Relaxed crystal structures

Sr8Cu4Mn3O20 (P4/mmm), relaxed in r2SCAN+rVV10:
{"group": "P4/mmm", "cell": {"a": 7.567, "c": 7.649}, "sites": [["Sr", "8r", 0.2535, 0.2535, 0.2637], ["Cu", "2f", 0, 0.5, 0], ["Cu", "1b", 0, 0, 0.5], ["Cu", "1d", 0.5, 0.5, 0.5], ["Mn", "1c", 0.5, 0.5, 0], ["Mn", "2e", 0, 0.5, 0.5], ["O", "4n", 0.2447, 0.5, 0], ["O", "2h", 0.5, 0.5, 0.2443], ["O", "4i", 0, 0.5, 0.2441], ["O", "4m", 0.2536, 0, 0.5], ["O", "4o", 0.2459, 0.5, 0.5], ["O", "2g", 0, 0, 0.2479]]}

CuAlCr2Te4 (I-4), relaxed in r2SCAN+rVV10:
{"group": "I-4", "cell": {"a": 6.178, "c": 11.941}, "sites": [["Cr", "2a", 0, 0, 0], ["Cr", "2c", 0, 0.5, 0.25], ["Cu", "2b", 0, 0, 0.5], ["Al", "2d", 0, 0.5, 0.75], ["Te", "8g", 0.2641, 0.254, 0.1223]]}

Cu7Al7Cr6Se20 (C2), relaxed in r2SCAN+rVV10:
{"group": "I2", "cell": {"a": 12.643, "b": 11.061, "c": 12.638, "beta": 90.1}, "sites": [["Cr", "2a", 0, 0, 0], ["Cr", "4c", 0.3995, 0.0312, 0.8006], ["Cr", "2b", 0, 0.7701, 0.5], ["Cr", "4c", 0.1888, 0.7727, 0.8996], ["Cu", "4c", 0.2021, 0.0205, 0.3971], ["Cu", "2b", 0, 0.2847, 0.5], ["Cu", "4c", 0.2023, 0.2713, 0.9043], ["Cu", "4c", 0.3966, 0.2651, 0.3042], ["Al", "2a", 0, 0.5211, 0], ["Al", "4c", 0.2977, 0.0165, 0.1027], ["Al", "4c", 0.902, 0.0263, 0.3121], ["Al", "4c", 0.0997, 0.2695, 0.2037], ["Se", "4c", 0.1503, 0.1453, 0.0536], ["Se", "4c", 0.9559, 0.8992, 0.1699], ["Se", "4c", 0.5613, 0.146, 0.8486], ["Se", "4c", 0.2399, 0.1514, 0.7498], ["Se", "4c", 0.3459, 0.8987, 0.9526], ["Se", "4c", 0.4511, 0.891, 0.6467], ["Se", "4c", 0.3518, 0.1388, 0.4487], ["Se", "4c", 0.0528, 0.1514, 0.3559], ["Se", "4c", 0.1534, 0.8994, 0.546], ["Se", "4c", 0.2497, 0.8916, 0.2502]]}

Cu2Al2CrSe5 (C2), relaxed in r2SCAN+rVV10:
{"group": "I2", "cell": {"a": 9.197, "b": 5.385, "c": 8.758, "beta": 89.02}, "sites": [["Cr", "2a", 0, 0, 0], ["Cu", "4c", 0.9152, 0.5798, 0.2812], ["Al", "4c", 0.3042, 0.5705, 0.0934], ["Se", "4c", 0.1079, 0.3108, 0.1937], ["Se", "4c", 0.7763, 0.8208, 0.1098], ["Se", "2b", 0, 0.8134, 0.5]]}

Cu7Al7Cr6Se20 (C2), relaxed in HSE06+D3:
{"group": "I2", "cell": {"a": 12.26, "b": 10.968, "c": 12.888, "beta": 89.11}, "sites": [["Cr", "2a", 0, 0, 0], ["Cr", "4c", 0.3907, -0.0348, 0.8024], ["Cr", "2b", 0, 0.7437, 0.5], ["Cr", "4c", 0.1824, 0.7545, 0.9046], ["Cu", "4c", 0.1929, 0.0005, 0.4003], ["Cu", "2b", 0, 0.2681, 0.5], ["Cu", "4c", 0.2135, 0.249, 0.9007], ["Cu", "4c", 0.4112, 0.2458, 0.3056], ["Al", "2a", 0, 0.5056, 0], ["Al", "4c", 0.3042, 0.0011, 0.1192], ["Al", "4c", 0.897, 0.0186, 0.3097], ["Al", "4c", 0.104, 0.2536, 0.2008], ["Se", "4c", 0.1617, 0.1295, 0.0572], ["Se", "4c", 0.9508, 0.8987, 0.1657], ["Se", "4c", 0.5403, 0.1144, 0.8405], ["Se", "4c", 0.2549, 0.1283, 0.7488], ["Se", "4c", 0.3358, 0.8804, 0.9716], ["Se", "4c", 0.4512, 0.866, 0.6369], ["Se", "4c", 0.3498, 0.119, 0.4459], ["Se", "4c", 0.0498, 0.142, 0.3513], ["Se", "4c", 0.1444, 0.887, 0.5528], ["Se", "4c", 0.2411, 0.8714, 0.255]]}

CsCuCoS2 (I-4m2), relaxed in r2SCAN+rVV10:
{"group": "I-4m2", "cell": {"a": 3.935, "c": 13.847}, "sites": [["Cs", "2a", 0, 0, 0], ["Cu", "2c", 0, 0.5, 0.25], ["Co", "2d", 0, 0.5, 0.75], ["S", "4e", 0, 0, 0.3412]]}

Na4Cu3Cr6Se12 (P2/m), relaxed in r2SCAN+rVV10:
{"group": "P2/m", "cell": {"a": 6.486, "b": 11.419, "c": 6.775, "beta": 107.71}, "sites": [["Cr", "1a", 0, 0, 0], ["Cr", "2i", 0, 0.3351, 0], ["Cr", "2j", 0.5, 0.1651, 0], ["Cr", "1g", 0.5, 0, 0.5], ["Cu", "1f", 0, 0.5, 0.5], ["Cu", "2n", 0.5544, 0.5, 0.199], ["Na", "2k", 0, 0.1661, 0.5], ["Na", "2l", 0.5, 0.3239, 0.5], ["Se", "2m", 0.7222, 0, 0.2253], ["Se", "4o", 0.7426, 0.3236, 0.2122], ["Se", "4o", 0.2448, 0.1558, 0.2173], ["Se", "2n", 0.1966, 0.5, 0.2403]]}

Li4Cu3Cr6Se12 (P1), relaxed in r2SCAN+rVV10:
{"group": "P1", "cell": {"a": 7.475, "b": 9.909, "c": 7.668, "alpha": 101.91, "beta": 119.57, "gamma": 100.79}, "sites": [["Cr", "1a", 0, 0, 0.5], ["Cr", "1a", 0.5092, -0.0003, -0.0041], ["Cr", "1a", 0.8483, 0.3429, 0.0097], ["Cr", "1a", 0.1732, 0.6751, 0.0062], ["Cr", "1a", 0.3378, 0.3444, -0.0055], ["Cr", "1a", 0.6731, 0.6738, 0.0025], ["Cu", "1a", 0.1388, 0.0572, 0.2359], ["Cu", "1a", 0.897, 0.9597, 0.8005], ["Cu", "1a", 0.581, 0.2211, 0.5788], ["Li", "1a", 0.8551, 0.3589, 0.4916], ["Li", "1a", 0.1812, 0.6781, 0.5014], ["Li", "1a", 0.3015, 0.368, 0.4874], ["Li", "1a", 0.6731, 0.6703, 0.5061], ["Se", "1a", 0.9009, 0.1791, 0.2379], ["Se", "1a", 0.113, 0.8295, 0.7636], ["Se", "1a", 0.0751, 0.8211, 0.2467], ["Se", "1a", 0.9323, 0.1851, 0.7505], ["Se", "1a", 0.4191, 0.1748, 0.2113], ["Se", "1a", 0.5863, 0.829, 0.7708], ["Se", "1a", 0.5903, 0.8422, 0.2307], ["Se", "1a", 0.4105, 0.1637, 0.7613], ["Se", "1a", 0.2452, 0.5014, 0.2222], ["Se", "1a", 0.7647, 0.5082, 0.7734], ["Se", "1a", 0.7378, 0.5015, 0.2197], ["Se", "1a", 0.2708, 0.5143, 0.7825]]}

Na4Cu3Cr6S12 (P1), relaxed in r2SCAN+rVV10:
{"group": "P1", "cell": {"a": 7.148, "b": 9.586, "c": 7.551, "alpha": 102.19, "beta": 118.45, "gamma": 100.36}, "sites": [["Cr", "1a", 0, 0, 0.5], ["Cr", "1a", 0.5072, 0.0044, 1.0002], ["Cr", "1a", 0.8331, 0.3394, -0.0115], ["Cr", "1a", 0.1761, 0.6817, 0.0167], ["Cr", "1a", 0.3312, 0.3411, 0.9905], ["Cr", "1a", 0.6763, 0.6807, 0.0097], ["Cu", "1a", 0.1262, 0.0516, 0.2133], ["Cu", "1a", 0.8886, 0.9663, 0.8028], ["Cu", "1a", 0.5429, 0.1372, 0.5397], ["Na", "1a", 0.8485, 0.3622, 0.4975], ["Na", "1a", 0.1689, 0.6659, 0.5033], ["Na", "1a", 0.3322, 0.3615, 0.5054], ["Na", "1a", 0.6627, 0.6709, 0.4927], ["S", "1a", 0.8889, 0.1768, 0.2039], ["S", "1a", 0.1196, 0.8405, 0.7961], ["S", "1a", 0.0676, 0.8283, 0.248], ["S", "1a", 0.9275, 0.1823, 0.7433], ["S", "1a", 0.4194, 0.1758, 0.2147], ["S", "1a", 0.5941, 0.8365, 0.7926], ["S", "1a", 0.5924, 0.8515, 0.2305], ["S", "1a", 0.4088, 0.1578, 0.7615], ["S", "1a", 0.2213, 0.4923, 0.1959], ["S", "1a", 0.7853, 0.5249, 0.8023], ["S", "1a", 0.7209, 0.494, 0.1913], ["S", "1a", 0.2834, 0.524, 0.8104]]}

Na4Cu3Cr6Se12 (P1), relaxed in r2SCAN+rVV10:
{"group": "P1", "cell": {"a": 7.516, "b": 10.086, "c": 7.903, "alpha": 102.06, "beta": 118.55, "gamma": 100.56}, "sites": [["Cr", "1a", 0, 0, 0.5], ["Cr", "1a", 0.5097, 0.0041, -0.0002], ["Cr", "1a", 0.8324, 0.3396, 0.9871], ["Cr", "1a", 0.1778, 0.6816, 0.0161], ["Cr", "1a", 0.3316, 0.343, 0.9886], ["Cr", "1a", 0.6783, 0.682, 0.0104], ["Cu", "1a", 0.1263, 0.0534, 0.2185], ["Cu", "1a", 0.9039, 0.9689, 0.8144], ["Cu", "1a", 0.5453, 0.1504, 0.542], ["Na", "1a", 0.8469, 0.3633, 0.4982], ["Na", "1a", 0.1727, 0.6645, 0.5016], ["Na", "1a", 0.3308, 0.3596, 0.5028], ["Na", "1a", 0.6674, 0.6759, 0.4951], ["Se", "1a", 0.89, 0.1785, 0.2097], ["Se", "1a", 0.1225, 0.8386, 0.7903], ["Se", "1a", 0.0719, 0.8286, 0.2507], ["Se", "1a", 0.9275, 0.1815, 0.7413], ["Se", "1a", 0.4158, 0.1746, 0.2105], ["Se", "1a", 0.5986, 0.8385, 0.7912], ["Se", "1a", 0.5922, 0.8516, 0.2306], ["Se", "1a", 0.4098, 0.159, 0.7618], ["Se", "1a", 0.2248, 0.4934, 0.198], ["Se", "1a", 0.7831, 0.5247, 0.7985], ["Se", "1a", 0.7231, 0.4959, 0.1938], ["Se", "1a", 0.2838, 0.5246, 0.8066]]}
